Relaxed structures: BiTeBr on CdPSe3

In the stack, the two sheets are strained by up to about 3% to share a cell.

The stack (Bi9Br9Cd8P8Se24Te9), relaxed in r2SCAN+rVV10:
67
Lattice="12.9446 0 0 -6.4723 11.2104 0 0 0 24.6078" pbc="T T F"
Se -1.013 1.912 6.988
Se 5.46 1.911 6.987
Se 2.086 3.776 6.988
Se 8.56 3.771 6.989
Se -1.076 5.526 6.992
Se 5.399 5.527 6.988
Se -4.247 7.517 6.99
Se 2.226 7.515 6.991
Se -1.15 9.38 6.991
Se 5.324 9.379 6.987
Se -4.312 11.132 6.987
Se 2.16 11.129 6.989
P 0 3.736 7.64
P 6.472 3.736 7.636
P -3.237 9.344 7.64
P 3.238 9.342 7.638
Cd 3.237 1.868 8.716
Cd 9.708 1.869 8.718
Cd 0.001 7.473 8.718
Cd 6.472 7.475 8.718
Cd 0 -0.001 8.833
Cd 6.471 0 8.835
Cd -3.235 5.604 8.835
Cd 3.236 5.607 8.835
P -0.001 3.735 9.907
P 6.472 3.735 9.901
P -3.238 9.346 9.907
P 3.239 9.341 9.904
Se 1.083 1.942 10.543
Se 4.383 3.714 10.547
Se 4.242 11.179 10.545
Se 7.537 1.943 10.561
Se -2.084 3.698 10.572
Se 1.008 5.558 10.569
Se 7.493 5.556 10.552
Se -2.163 7.559 10.561
Se 4.315 7.557 10.569
Se -5.328 9.3 10.558
Se 1.154 9.299 10.557
Se -2.223 11.169 10.567
Br 4.628 2.647 14.049
Br 8.946 2.665 14.037
Br -1.843 6.383 14.043
Br 2.474 6.402 14.034
Br 6.772 6.41 14.047
Br -3.998 10.138 14.041
Br 0.298 10.143 14.044
Br 4.629 10.121 14.05
Br 0.3 2.671 14.051
Bi 0.311 0.169 15.86
Bi 4.625 0.17 15.851
Bi 8.939 0.171 15.859
Bi -1.847 3.907 15.851
Bi 2.467 3.907 15.859
Bi 6.782 3.906 15.859
Bi -4.005 7.644 15.858
Bi 0.31 7.643 15.857
Bi 4.625 7.644 15.851
Te 2.466 1.418 17.592
Te 6.784 1.417 17.592
Te 11.097 1.412 17.592
Te 4.625 5.149 17.592
Te 0.312 5.154 17.591
Te 8.937 5.154 17.592
Te -1.847 8.886 17.592
Te 2.465 8.891 17.591
Te 6.784 8.89 17.592
